Relaxed structures from a DFT study of a Ta vacancy in a stack of monoclinic HfO2(001) between TaN(001) electrodes

They can include metastable forms and reference structures, such as a clean host or a free molecule. Learned potentials proposed many of the starting structures, and made any amorphous part.

A periodic cell (Hf60N65O120Ta64), relaxed in r2SCAN:
309
Lattice="11.465 0 0 0.1213 11.555 0 -0.4724 -0.1275 27.6599" pbc="T T T"
N 2.044 0.905 0.033
Ta 8.749 2.419 0.039
Ta 5.242 8.24 0.031
Ta 2.441 10.25 0.044
N 4.738 10.68 0.021
Ta 6.743 11.228 0.023
Ta 11.379 0.248 0.083
Ta 1.738 3.236 0.11
Ta 5.907 3.81 0.088
N 8.062 4.486 0.147
Ta 10.206 4.755 0.113
N 0.982 5.156 0.068
Ta 7.579 6.8 0.062
N 7.304 8.998 0.07
Ta 9.846 9.499 0.067
N 9.258 11.534 0.053
Ta 3.176 5.775 0.239
Ta 0.921 7.278 0.173
N 3.012 7.977 0.278
Ta 6.22 1.692 1.979
Ta 10.607 2.81 2.043
Ta 5.786 6.45 2.038
N 11.216 0.748 2.144
Ta 10.173 7.162 2.07
N 9.555 9.279 2.128
Ta 0.367 9.886 2.134
N 7.082 11.112 2.11
Ta 1.904 0.759 2.239
N 3.98 1.492 2.16
N 8.462 2.063 2.157
N 1.411 3.11 2.214
Ta 3.607 3.723 2.175
N 5.956 4 2.208
N 10.36 5.036 2.222
N 8.001 6.754 2.17
N 5.081 8.583 2.197
Ta 7.262 8.859 2.243
N 2.611 10.139 2.176
Ta 9.361 11.457 2.203
Ta 8.166 4.311 2.335
Ta 1.121 5.343 2.261
N 3.864 5.858 2.274
Ta 2.862 7.731 2.321
N 0.76 7.777 2.316
Ta 4.781 10.827 2.271
N 1.908 1.206 4.338
Ta 4.134 1.176 4.271
N 6.283 1.821 4.296
Ta 8.521 2.268 4.323
N 10.74 2.596 4.335
Ta 1.736 3.39 4.339
N 3.898 3.518 4.333
Ta 6.179 3.98 4.344
Ta 10.076 4.604 4.312
N 8.017 5.05 4.316
N 0.611 5.203 4.326
Ta 7.777 7.053 4.324
N 10.025 7.298 4.283
N 7.507 9.287 4.294
N 0.441 9.631 4.287
Ta 9.745 9.607 4.261
Ta 6.706 11.243 4.269
N 8.906 0.12 4.433
Ta 11.242 0.458 4.369
Ta 3.376 5.781 4.393
N 5.625 6.27 4.352
N 3.029 8.115 4.442
Ta 5.351 8.452 4.405
Ta 2.506 10.416 4.384
Ta 0.824 7.373 4.488
N 4.65 10.516 4.491
Ta 8.145 4.317 6.315
N 10.326 4.933 6.391
Ta 1.08 5.221 6.435
Ta 7.317 8.826 6.356
Ta 0.337 10.135 6.426
Ta 1.964 0.872 6.491
N 4.081 1.463 6.473
N 8.382 2.14 6.5
N 1.363 3.063 6.45
Ta 3.632 3.713 6.515
N 5.938 3.978 6.524
N 3.821 5.884 6.506
N 8.041 6.726 6.456
Ta 10.218 7.021 6.469
N 0.658 8.075 6.528
N 5.095 8.465 6.5
N 9.579 9.443 6.462
N 2.602 10.153 6.535
N 6.875 11.043 6.456
N 11.035 0.702 6.562
Ta 10.527 2.776 6.624
Ta 2.778 7.79 6.566
Ta 4.684 10.908 6.64
Ta 8.869 0.043 6.71
Ta 6.241 1.685 6.699
Ta 5.836 6.343 6.657
N 8.134 4.433 8.521
Ta 10.202 4.949 8.548
Ta 3.118 5.837 8.545
Ta 0.639 7.206 8.498
N 4.936 10.378 8.506
N 1.746 1.029 8.61
Ta 1.881 3.191 8.577
N 3.873 3.743 8.634
Ta 7.731 6.636 8.636
N 9.935 7.201 8.567
Ta 5.468 8.315 8.567
N 7.426 8.886 8.553
Ta 9.546 9.551 8.604
N 0.098 10 8.578
Ta 2.063 10.517 8.584
Ta 6.892 11.303 8.637
Ta 10.958 0.639 8.675
Ta 8.619 2.192 8.708
Ta 5.962 3.975 8.671
N 1.003 5.127 8.736
N 10.761 2.87 8.841
N 2.659 8.174 8.753
N 6.423 1.861 8.873
N 5.496 6.107 8.93
N 8.906 0.088 9.056
O 2.394 2.974 10.641
O 10.098 5.079 10.568
O 0.42 7.396 10.623
O 5.156 8.208 10.6
O 9.481 8.932 10.624
O 1.621 10.16 10.639
O -0.087 1.226 10.704
O 6.344 4.154 10.743
O 3.158 6.138 10.704
O 6.832 10.788 10.674
O 4.097 11.393 10.736
Hf 2.266 8.146 10.802
O 7.714 6.676 10.854
Hf 10.542 3.124 11.059
Hf 5.772 6.168 11.107
Hf 3.435 1.492 11.509
Hf 9.956 6.972 11.466
Hf 5.095 9.96 11.62
Hf 7.206 2.528 11.67
Hf 8.405 10.136 11.762
Hf 2.541 4.614 11.907
Hf 0.531 11.307 11.937
O 5.236 2.061 12.137
O 0.553 4.284 12.207
O 9.976 11.213 12.233
O 3.335 8.989 12.305
O 9.19 2.752 12.626
O 4.498 4.961 12.687
O 2.189 0.45 12.777
O 6.78 9.617 12.927
O 7.561 0.611 13.005
O 9.749 5.471 13.11
O 5.668 7.156 13.053
O 9.055 8.348 13.147
O 3.004 2.892 13.178
O 0.836 9.689 13.198
O 6.914 3.598 13.426
O 2.221 5.941 13.48
O 4.642 10.801 13.505
O -0.05 1.175 13.584
Hf 0.173 5.515 13.919
Hf 9.414 0.888 13.97
Hf 4.927 3.227 13.975
Hf 2.736 10.056 14.01
Hf 7.223 7.866 14.099
Hf 8.642 4.244 14.323
Hf 4.072 6.465 14.294
Hf 10.894 8.716 14.291
Hf 6.398 11.219 14.438
Hf 1.65 1.872 14.455
O 9.906 10.571 14.727
O 0.78 3.687 14.834
O 7.719 6.032 14.78
O 3.262 8.302 14.823
O 5.435 1.482 14.876
O 9.492 2.522 15.339
O 4.97 4.836 15.327
O 0.364 7.129 15.322
O 2.6 0.196 15.394
O 7.249 9.472 15.417
O 7.956 0.467 15.672
O 3.411 2.766 15.729
O 10.278 5.049 15.653
O 5.748 7.391 15.692
O 1.236 9.657 15.681
O 2.989 6.152 16.15
O 9.769 8.422 16.105
O 7.511 3.875 16.171
O 5.295 10.829 16.219
O 0.653 1.568 16.282
Hf 11.195 3.378 16.61
Hf 6.615 5.677 16.604
Hf 2.077 7.969 16.571
Hf 8.978 10.305 16.583
Hf 4.285 1.097 16.653
Hf 8.006 2.106 17.029
Hf 3.446 4.403 17.039
Hf 10.337 6.68 16.988
Hf 5.796 9.024 17.04
Hf 1.273 11.284 17.018
O 10.711 11.044 17.346
O 8.337 6.348 17.424
O 3.794 8.675 17.44
O 6.024 1.726 17.514
O 1.46 4.05 17.473
O 0.763 6.969 17.938
O 3.012 0.053 18.014
O 9.901 2.346 18.01
O 5.345 4.671 18.009
O 7.681 9.291 17.968
O 1.519 9.426 18.243
O 8.315 0.211 18.261
O 10.642 4.8 18.28
O 6.087 7.127 18.33
O 3.765 2.527 18.373
O 9.974 7.662 18.831
O 0.762 0.761 18.93
O 7.651 3.148 18.883
O 3.081 5.46 18.853
O 5.421 10.095 18.86
Hf 10.221 0.473 19.211
Hf 7.979 7.392 19.237
Hf 3.412 9.74 19.203
Hf 5.649 2.815 19.315
Hf 1.068 5.132 19.258
Hf 0.249 8.398 19.584
Hf 7.149 10.795 19.605
Hf 2.465 1.555 19.718
Hf 9.406 3.795 19.669
Hf 4.811 6.095 19.694
O 10.599 10.107 19.843
O 8.473 5.593 20.097
O 3.966 7.94 20.08
O 6.214 1.086 20.216
O 1.568 3.387 20.19
O 1.183 6.773 20.528
O 7.99 9.092 20.505
O 3.515 11.416 20.606
O 10.286 2.115 20.663
O 5.707 4.435 20.676
O 1.953 9.335 20.769
O 8.718 0.076 20.868
O 10.987 4.709 20.911
O 6.528 6.966 21.009
O 4.197 2.42 21.067
O 1.482 1.278 21.55
O 3.632 5.739 21.499
O 10.671 8.077 21.502
O 6.102 10.513 21.484
O 8.266 3.41 21.623
Hf 9.698 9.827 21.741
Hf 2.746 7.59 21.78
Hf 0.422 3.035 21.932
Hf 7.407 5.227 21.901
Hf 5.117 0.784 22.025
Hf 2.118 10.952 22.133
Hf 6.443 8.706 22.161
O 0.034 10.772 22.188
Hf 8.715 1.55 22.27
Hf 10.838 6.258 22.445
Hf 4.231 4.104 22.483
O 4.509 8.151 22.753
O 8.898 5.99 22.974
O 8.3 8.882 23.004
O 6.838 1.314 23.092
O 2.259 3.385 23.056
O 1.482 6.66 23.202
O 3.983 11.175 23.206
O 5.929 5.033 23.286
O 2.273 9.087 23.285
O 10.436 1.992 23.355
O -0.018 4.47 23.402
O 9.178 11.261 23.454
O 4.554 2.213 23.715
O 1.567 0.413 24.049
Hf -0.396 -0.098 24.112
O 6.132 9.44 24.084
O 3.596 5.053 24.347
O 10.802 7.122 24.313
Hf 4.086 9.373 24.413
Hf 1.606 4.984 24.546
Hf 7.922 10.12 24.649
Hf 2.728 1.862 24.674
O -0.255 9.638 24.663
Hf 1.078 8.23 24.769
Hf 6.11 1.845 25.219
Hf 5.31 5.799 25.315
O 8.218 2.26 25.541
Hf 10.18 2.775 25.494
O 1.263 3.099 25.525
Hf 9.205 6.731 25.457
O 7.2 6.478 25.558
O 4.535 7.767 25.564
O 6.714 11.39 25.628
O 5.726 3.804 25.711
O 9.811 4.773 25.657
O 2.429 9.559 25.735
O 10.685 0.741 25.816
O 8.89 8.866 25.763
O 1.514 6.507 25.898
N 6.106 1.671 27.445
N 5.003 5.871 27.494
N -0.013 9.456 27.51
Ta 3.852 1.225 27.619
N 10.51 2.56 27.573
N 3.339 3.442 27.622
N 9.499 6.925 27.552

A periodic cell (Hf60N65O120Ta64), relaxed in r2SCAN:
309
Lattice="11.465 0 0 0.1213 11.555 0 -0.4724 -0.1275 27.6599" pbc="T T T"
N 2.061 0.905 0.019
Ta 8.766 2.427 0.03
Ta 5.255 8.248 0.033
Ta 2.469 10.254 0.038
N 4.754 10.683 0.011
Ta 6.762 11.236 0.024
Ta 11.388 0.247 0.076
Ta 1.747 3.247 0.106
Ta 5.932 3.816 0.084
N 8.078 4.492 0.145
Ta 10.22 4.761 0.116
N 0.996 5.17 0.071
Ta 7.599 6.806 0.073
N 7.312 9.004 0.071
Ta 9.869 9.495 0.069
N 9.271 11.536 0.052
Ta 3.192 5.784 0.238
Ta 0.942 7.291 0.174
N 3.031 7.984 0.278
Ta 6.243 1.712 1.964
Ta 10.633 2.815 2.038
Ta 5.801 6.459 2.045
N 11.249 0.749 2.139
N 3.997 1.508 2.144
N 8.485 2.066 2.142
Ta 10.177 7.19 2.081
N 9.558 9.3 2.141
Ta 0.391 9.877 2.118
N 7.082 11.125 2.115
Ta 1.927 0.755 2.224
N 1.435 3.111 2.211
Ta 3.624 3.736 2.169
N 5.974 4.019 2.207
N 10.37 5.052 2.224
N 8.014 6.762 2.182
N 5.097 8.596 2.197
Ta 7.28 8.87 2.244
N 2.627 10.132 2.176
Ta 9.388 11.472 2.202
Ta 8.187 4.314 2.335
Ta 1.133 5.349 2.263
N 3.877 5.87 2.272
Ta 2.874 7.738 2.323
N 0.773 7.769 2.32
Ta 4.788 10.834 2.259
Ta 4.21 1.209 4.247
N 1.951 1.174 4.347
N 6.323 1.83 4.251
Ta 8.535 2.26 4.301
N 10.768 2.594 4.309
Ta 1.761 3.385 4.334
N 3.93 3.529 4.325
Ta 6.198 3.979 4.348
Ta 10.093 4.619 4.316
N 8.034 5.055 4.324
N 0.634 5.206 4.327
N 5.636 6.289 4.343
Ta 7.768 7.055 4.337
N 10.043 7.304 4.29
N 7.529 9.28 4.3
N 0.47 9.63 4.278
Ta 9.78 9.614 4.277
Ta 6.738 11.23 4.271
N 8.916 0.115 4.436
Ta 11.244 0.438 4.369
Ta 3.388 5.778 4.389
N 3.047 8.114 4.445
Ta 5.348 8.479 4.409
Ta 2.512 10.437 4.378
Ta 0.841 7.376 4.491
N 4.664 10.553 4.499
Ta 8.159 4.299 6.32
N 4.149 1.482 6.438
N 1.355 3.067 6.437
N 10.33 4.953 6.389
Ta 1.101 5.214 6.431
Ta 7.318 8.865 6.368
Ta 0.35 10.127 6.427
Ta 2.097 0.909 6.512
Ta 6.348 1.817 6.519
N 8.537 2.14 6.505
Ta 3.684 3.699 6.516
N 5.941 4.064 6.523
N 3.824 5.877 6.49
N 8.035 6.734 6.46
Ta 10.223 7.034 6.478
N 0.672 8.07 6.534
N 5.086 8.527 6.502
N 9.596 9.423 6.471
N 2.595 10.184 6.534
N 6.889 11.114 6.506
N 11.079 0.706 6.551
Ta 10.583 2.804 6.552
Ta 5.835 6.407 6.637
Ta 2.792 7.77 6.57
Ta 8.933 0.032 6.726
Ta 4.656 10.925 6.671
N 8.126 4.426 8.507
Ta 10.187 4.942 8.543
Ta 0.663 7.168 8.502
N 7.427 8.882 8.546
N 4.956 10.43 8.517
Ta 10.949 0.602 8.645
N 1.749 1.034 8.613
Ta 1.942 3.165 8.572
N 3.924 3.694 8.629
Ta 3.173 5.823 8.553
Ta 7.743 6.649 8.629
N 9.956 7.199 8.586
Ta 5.462 8.338 8.552
Ta 9.567 9.537 8.617
N 0.118 9.988 8.581
Ta 2.072 10.529 8.593
Ta 8.468 2.144 8.704
Ta 6.01 3.816 8.712
N 1.028 5.083 8.726
N 2.673 8.154 8.737
Ta 6.907 11.357 8.734
N 10.604 2.809 8.752
N 5.533 6.098 8.894
N 8.904 0.045 9.066
N 6.641 1.735 9.693
O 10.096 5.066 10.547
O 2.432 2.969 10.633
O 0.457 7.364 10.627
O 5.086 8.191 10.577
O 9.501 8.928 10.633
O 1.645 10.148 10.639
O -0.091 1.237 10.675
O 3.196 6.105 10.699
O 6.844 10.619 10.682
O 6.324 4.199 10.766
O 7.697 6.696 10.822
Hf 2.303 8.13 10.794
O 4.131 11.37 10.779
Hf 10.504 3.098 11.042
Hf 5.745 6.162 11.097
Hf 3.456 1.482 11.528
Hf 9.959 6.963 11.456
Hf 7.183 2.497 11.584
Hf 5.095 9.918 11.66
Hf 8.412 10.093 11.822
Hf 2.526 4.596 11.922
Hf 0.532 11.313 11.923
O 5.204 2.076 12.211
O 0.534 4.271 12.196
O 9.981 11.215 12.212
O 3.323 8.96 12.329
O 9.183 2.72 12.595
O 4.474 4.964 12.718
O 2.186 0.443 12.78
O 7.559 0.554 13.004
O 5.66 7.151 13.05
O 6.761 9.598 12.974
O 9.726 5.463 13.094
O 9.039 8.341 13.147
O 2.973 2.896 13.186
O 0.819 9.699 13.192
O 6.89 3.593 13.482
O 2.195 5.948 13.473
O 4.626 10.782 13.534
O -0.055 1.165 13.575
Hf 0.15 5.505 13.912
Hf 9.402 0.888 13.954
Hf 4.932 3.221 13.986
Hf 2.718 10.053 14.017
Hf 7.203 7.854 14.12
Hf 8.605 4.231 14.313
Hf 4.053 6.456 14.298
Hf 10.889 8.717 14.292
Hf 1.639 1.869 14.454
Hf 6.389 11.212 14.455
O 9.885 10.563 14.715
O 0.764 3.684 14.83
O 7.713 6.028 14.795
O 3.247 8.299 14.833
O 5.424 1.47 14.903
O 9.477 2.519 15.327
O 0.352 7.126 15.318
O 2.586 0.191 15.403
O 4.955 4.843 15.355
O 7.243 9.466 15.441
O 7.949 0.465 15.678
O 3.396 2.761 15.741
O 10.269 5.051 15.652
O 5.735 7.392 15.697
O 1.217 9.654 15.68
O 2.963 6.146 16.149
O 9.764 8.423 16.107
O 7.514 3.879 16.199
O 5.287 10.823 16.242
O 0.637 1.567 16.282
Hf 11.183 3.379 16.604
Hf 6.605 5.672 16.613
Hf 2.066 7.965 16.57
Hf 8.969 10.303 16.583
Hf 4.278 1.095 16.661
Hf 7.998 2.102 17.03
Hf 3.439 4.401 17.04
Hf 10.328 6.677 16.983
Hf 1.263 11.285 17.018
Hf 5.789 9.021 17.051
O 10.702 11.044 17.346
O 8.329 6.355 17.43
O 3.784 8.67 17.447
O 6.017 1.726 17.527
O 1.449 4.049 17.474
O 0.753 6.966 17.94
O 3.001 0.05 18.023
O 9.892 2.345 18.009
O 5.339 4.668 18.026
O 7.677 9.29 17.981
O 1.508 9.426 18.242
O 8.308 0.209 18.265
O 10.633 4.8 18.282
O 6.08 7.124 18.337
O 3.759 2.526 18.381
O 9.969 7.662 18.836
O 0.755 0.764 18.933
O 7.647 3.143 18.897
O 3.074 5.463 18.856
O 5.414 10.09 18.874
Hf 10.214 0.474 19.209
Hf 7.975 7.394 19.238
Hf 3.404 9.741 19.202
Hf 5.645 2.816 19.321
Hf 1.061 5.133 19.254
Hf 0.243 8.398 19.582
Hf 7.145 10.795 19.609
Hf 2.459 1.555 19.717
Hf 9.401 3.796 19.668
Hf 4.806 6.092 19.697
O 10.594 10.108 19.844
O 8.471 5.594 20.103
O 3.962 7.938 20.083
O 6.21 1.085 20.223
O 1.564 3.389 20.192
O 1.177 6.774 20.533
O 7.989 9.094 20.514
O 3.514 11.419 20.612
O 10.284 2.118 20.665
O 5.706 4.436 20.691
O 1.95 9.339 20.769
O 8.716 0.079 20.87
O 10.984 4.711 20.914
O 6.527 6.968 21.012
O 4.195 2.423 21.073
O 3.628 5.739 21.504
O 10.67 8.08 21.506
O 6.102 10.515 21.492
O 1.481 1.282 21.554
O 8.266 3.414 21.633
Hf 9.698 9.83 21.741
Hf 2.745 7.592 21.776
Hf 0.422 3.038 21.929
Hf 7.411 5.232 21.903
Hf 5.117 0.786 22.026
Hf 2.119 10.954 22.133
Hf 6.448 8.706 22.163
O 0.035 10.776 22.187
Hf 8.717 1.553 22.27
Hf 10.843 6.26 22.442
Hf 4.237 4.108 22.484
O 4.511 8.149 22.757
O 8.903 5.995 22.983
O 8.305 8.881 23.009
O 6.84 1.319 23.095
O 2.264 3.39 23.062
O 1.485 6.663 23.203
O 3.984 11.178 23.213
O 5.932 5.048 23.292
O 2.276 9.089 23.282
O 10.44 1.995 23.356
O -0.014 4.472 23.405
O 9.18 11.264 23.455
O 4.559 2.219 23.717
O 1.569 0.418 24.05
Hf -0.394 -0.091 24.108
O 6.137 9.442 24.087
O 10.809 7.127 24.314
O 3.601 5.06 24.355
Hf 4.094 9.374 24.407
Hf 1.611 4.992 24.545
Hf 7.929 10.12 24.65
Hf 2.731 1.867 24.668
O -0.25 9.645 24.662
Hf 1.083 8.239 24.764
Hf 6.122 1.85 25.212
Hf 5.321 5.805 25.309
O 8.23 2.27 25.536
Hf 10.195 2.785 25.487
O 1.269 3.106 25.527
Hf 9.212 6.738 25.453
O 7.209 6.485 25.564
O 4.553 7.774 25.573
O 6.724 11.395 25.625
O 5.74 3.813 25.707
O 9.824 4.782 25.659
O 2.441 9.559 25.73
O 10.696 0.75 25.814
O 8.903 8.869 25.767
O 1.523 6.519 25.898
N 6.116 1.674 27.434
N 5.022 5.882 27.497
N 0.013 9.457 27.494
Ta 3.861 1.229 27.618
N 10.523 2.567 27.568
N 3.354 3.451 27.621
N 9.513 6.934 27.554

A periodic cell (Hf60N65O120Ta64), relaxed in r2SCAN:
309
Lattice="11.465 0 0 0.1213 11.555 0 -0.4724 -0.1275 27.6599" pbc="T T T"
Ta 5.272 8.235 0.009
N 7.341 9.001 0.025
Ta 2.567 10.204 0.038
Ta 11.353 0.101 0.062
Ta 8.767 2.347 0.058
Ta 1.709 3.232 0.112
Ta 5.897 3.798 0.101
Ta 7.593 6.76 0.072
Ta 9.661 9.318 0.136
N 9.273 11.514 0.114
N 8.053 4.426 0.19
Ta 10.205 4.684 0.16
N 0.93 5.228 0.162
Ta 3.14 5.776 0.229
Ta 0.964 7.428 0.162
N 3.087 7.979 0.242
Ta 6.146 1.689 1.978
Ta 5.75 6.433 2.049
Ta 0.256 9.72 2.045
N 11.35 0.476 2.121
Ta 2.101 0.708 2.148
Ta 10.64 2.669 2.083
Ta 9.889 7.325 2.075
Ta 4.612 10.749 2.106
N 6.907 11.093 2.085
N 4.049 1.482 2.243
N 8.327 2.053 2.182
N 1.407 3.029 2.217
Ta 3.55 3.733 2.175
N 5.929 3.987 2.216
N 10.3 4.966 2.247
N 7.9 6.585 2.21
N 5.131 8.553 2.192
Ta 7.375 8.81 2.208
N 2.462 9.997 2.194
Ta 9.181 0.083 2.255
Ta 1.096 5.304 2.325
N 3.822 5.857 2.269
Ta 2.708 7.72 2.275
N 9.48 9.51 2.336
Ta 8.152 4.215 2.362
N 0.529 7.536 2.353
Ta 11.039 0.422 4.301
N 1.829 1.017 4.309
N 6.286 1.775 4.28
N 10.851 2.602 4.346
N 3.841 3.489 4.324
Ta 6.135 3.916 4.344
Ta 10.05 4.538 4.315
N 7.988 4.999 4.345
N 5.544 6.246 4.346
N 7.409 9.231 4.276
N 0.389 9.767 4.259
Ta 2.469 10.402 4.343
N 4.589 10.481 4.314
Ta 6.649 11.19 4.268
Ta 4.14 1.2 4.421
Ta 8.493 2.172 4.41
Ta 1.639 3.299 4.365
N 0.566 5.167 4.378
Ta 3.298 5.777 4.383
Ta 7.715 7.02 4.359
N 9.937 7.3 4.377
N 2.93 8.039 4.412
Ta 5.288 8.428 4.417
N 8.725 0.03 4.49
Ta 0.712 7.305 4.516
Ta 9.693 9.587 4.451
Ta 8.096 4.234 6.315
N 10.259 4.743 6.426
Ta 7.161 8.919 6.408
N 6.834 11.1 6.447
N 11.267 0.638 6.472
Ta 2.08 0.923 6.49
N 1.345 3.034 6.482
Ta 3.538 3.775 6.501
N 5.879 4.037 6.499
Ta 0.99 5.175 6.483
N 3.726 5.934 6.511
N 7.929 6.719 6.465
Ta 2.662 7.785 6.532
N 4.913 8.551 6.503
Ta 0.068 10.041 6.468
N 2.353 10.233 6.457
Ta 4.567 10.874 6.496
N 4.037 1.553 6.605
Ta 6.104 1.602 6.599
Ta 10.438 2.547 6.551
Ta 5.728 6.382 6.603
Ta 10.078 6.966 6.598
N 0.554 8.01 6.55
N 9.411 9.313 6.576
Ta 8.936 0.04 6.714
N 8.255 2.138 6.671
N 8.079 4.451 8.489
Ta 10.095 4.959 8.548
Ta 2.963 5.844 8.521
Ta 5.351 8.346 8.532
N 7.314 8.746 8.548
Ta 2.058 10.476 8.538
N 4.354 10.456 8.513
Ta 11.001 0.504 8.619
N 1.735 1.001 8.607
Ta 1.921 3.099 8.598
N 3.806 3.854 8.608
Ta 5.955 4.169 8.606
Ta 7.64 6.615 8.596
Ta 0.561 7.207 8.571
N 0.068 9.826 8.649
N 6.261 1.945 8.693
N 2.579 8.13 8.707
Ta 9.505 9.456 8.681
N 10.383 2.75 8.793
N 0.897 5.005 8.789
Ta 8.443 1.832 8.873
N 5.432 6.221 8.901
N 9.829 7.146 8.858
N 8.924 11.396 9.017
Ta 5.298 0.279 9.425
O 4.925 8.163 10.543
O 6.54 10.628 10.519
O 2.441 2.943 10.65
O 9.978 5.017 10.602
O 1.764 10.182 10.625
O -0.052 1.199 10.664
O 6.309 4.217 10.7
O 3.163 6.108 10.668
O 9.276 9.099 10.679
O 0.398 7.426 10.826
Hf 2.313 8.162 10.791
O 7.655 6.704 10.876
Hf 10.593 3.109 10.978
Hf 5.677 6.184 11.095
Hf 9.744 7.028 11.126
O 4.317 11.197 11.096
Hf 8.409 10.926 11.186
Hf 3.603 1.49 11.473
Hf 7.291 2.652 11.691
Hf 2.589 4.584 11.874
Hf 5.277 9.606 11.9
Hf 0.626 11.336 11.923
O 5.341 2.145 12.184
O 0.622 4.255 12.176
O 10.081 11.225 12.301
O 3.333 8.884 12.391
O 9.288 2.869 12.614
O 4.589 5.105 12.691
O 2.301 0.409 12.81
O 7.17 9.782 12.833
O 7.648 0.762 12.93
O 5.727 7.462 12.968
O 9.983 5.578 13.137
O 3.103 2.948 13.169
O 0.861 9.652 13.157
O 9.405 8.116 13.265
O 2.264 5.972 13.439
O 0.061 1.242 13.547
O 6.998 3.689 13.493
O 4.799 10.516 13.721
Hf 9.52 0.965 13.927
Hf 5.018 3.262 13.994
Hf 0.339 5.397 13.966
Hf 7.442 7.986 13.997
Hf 2.765 10.061 14.019
Hf 8.763 4.352 14.298
Hf 4.146 6.549 14.289
Hf 1.78 1.863 14.436
Hf 10.891 8.929 14.39
Hf 6.554 11.247 14.413
O 7.789 6.115 14.715
O 5.477 1.473 14.819
O 0.874 3.686 14.838
O 10.061 10.712 14.841
O 3.277 8.316 14.858
O 0.352 7.193 15.16
O 9.585 2.579 15.32
O 5.029 4.904 15.316
O 2.702 0.209 15.406
O 7.397 9.49 15.39
O 8.029 0.536 15.643
O 5.809 7.451 15.634
O 3.507 2.795 15.716
O 10.385 5.058 15.678
O 1.279 9.713 15.674
O 3.009 6.17 16.107
O 7.629 3.968 16.166
O 9.914 8.563 16.228
O 0.743 1.591 16.259
O 5.5 10.901 16.277
Hf 4.376 1.11 16.648
Hf -0.212 3.381 16.639
Hf 6.67 5.747 16.564
Hf 2.134 8.007 16.567
Hf 9.027 10.412 16.658
Hf 8.076 2.186 17.009
Hf 3.513 4.439 17.027
Hf 10.383 6.724 16.964
Hf 5.867 9.052 17.023
Hf 1.341 11.332 17.042
O 8.392 6.431 17.384
O 3.851 8.722 17.415
O 10.782 11.114 17.39
O 6.097 1.823 17.466
O 1.525 4.065 17.465
O 0.802 6.994 17.871
O 3.087 0.086 18.01
O 9.969 2.373 18.01
O 5.409 4.725 17.978
O 7.741 9.34 17.972
O 1.575 9.451 18.229
O 8.366 0.265 18.264
O 10.697 4.826 18.278
O 6.145 7.17 18.305
O 3.836 2.563 18.367
O 3.136 5.502 18.821
O 0.833 0.799 18.948
O 7.717 3.185 18.871
O 10.035 7.641 18.855
O 5.478 10.095 18.873
Hf 10.285 0.508 19.247
Hf 1.121 5.165 19.245
Hf 8.033 7.425 19.238
Hf 3.471 9.772 19.203
Hf 5.715 2.858 19.303
Hf 0.294 8.432 19.571
Hf 7.197 10.825 19.615
Hf 2.537 1.608 19.73
Hf 9.46 3.839 19.679
Hf 4.86 6.134 19.679
O 10.622 10.119 19.832
O 8.504 5.622 20.092
O 4.009 7.97 20.066
O 6.24 1.115 20.193
O 1.62 3.434 20.189
O 1.264 6.821 20.464
O 8.043 9.116 20.504
O 5.751 4.471 20.646
O 3.568 11.45 20.601
O 10.338 2.158 20.668
O 1.996 9.378 20.751
O 8.762 0.11 20.865
O 11.037 4.758 20.904
O 6.558 6.995 20.998
O 4.238 2.459 21.073
O 3.669 5.761 21.484
O 10.747 8.103 21.516
O 6.16 10.552 21.487
O 1.563 1.336 21.559
O 8.301 3.44 21.613
Hf 2.773 7.615 21.766
Hf 9.756 9.846 21.758
Hf 0.464 3.075 21.935
Hf 7.406 5.241 21.893
Hf 5.143 0.81 22.029
O 0.066 10.888 22.117
Hf 2.158 10.987 22.12
Hf 6.478 8.735 22.16
Hf 8.741 1.574 22.277
Hf 4.224 4.129 22.498
Hf 10.815 6.272 22.468
O 4.538 8.174 22.74
O 8.886 6.014 22.976
O 8.337 8.903 22.99
O 6.855 1.364 23.087
O 2.269 3.434 23.067
O 1.497 6.695 23.188
O 4.026 11.167 23.187
O 5.934 5.035 23.285
O 2.296 9.112 23.251
O 10.467 2.009 23.362
O -0.006 4.501 23.387
O 9.191 11.295 23.436
O 4.543 2.212 23.735
Hf -0.367 -0.055 24.076
O 1.601 0.433 24.053
O 6.169 9.444 24.084
O 3.594 5.082 24.362
O 10.817 7.063 24.352
Hf 4.106 9.381 24.402
O -0.309 9.614 24.422
Hf 1.594 5.026 24.564
Hf 2.727 1.891 24.724
Hf 1.062 8.266 24.719
Hf 7.972 10.113 24.651
Hf 6.121 1.839 25.232
Hf 5.311 5.793 25.335
Hf 10.184 2.738 25.543
O 1.229 3.137 25.529
Hf 9.219 6.704 25.505
O 8.209 2.237 25.563
O 7.22 6.416 25.59
O 4.572 7.774 25.556
O 6.752 11.386 25.626
O 5.718 3.791 25.721
O 9.828 4.738 25.697
O 8.914 8.822 25.736
O 2.405 9.543 25.678
O 10.638 0.662 25.81
O 1.503 6.556 25.911
N -0.04 9.378 27.405
N 6.07 1.644 27.465
N 4.985 5.858 27.509
N 4.26 10.436 27.549
N 1.525 0.785 27.63
Ta 3.778 1.19 27.589
N 10.523 2.501 27.602
N 3.33 3.435 27.639
N 9.441 6.851 27.599
Ta 6.226 11.07 27.651
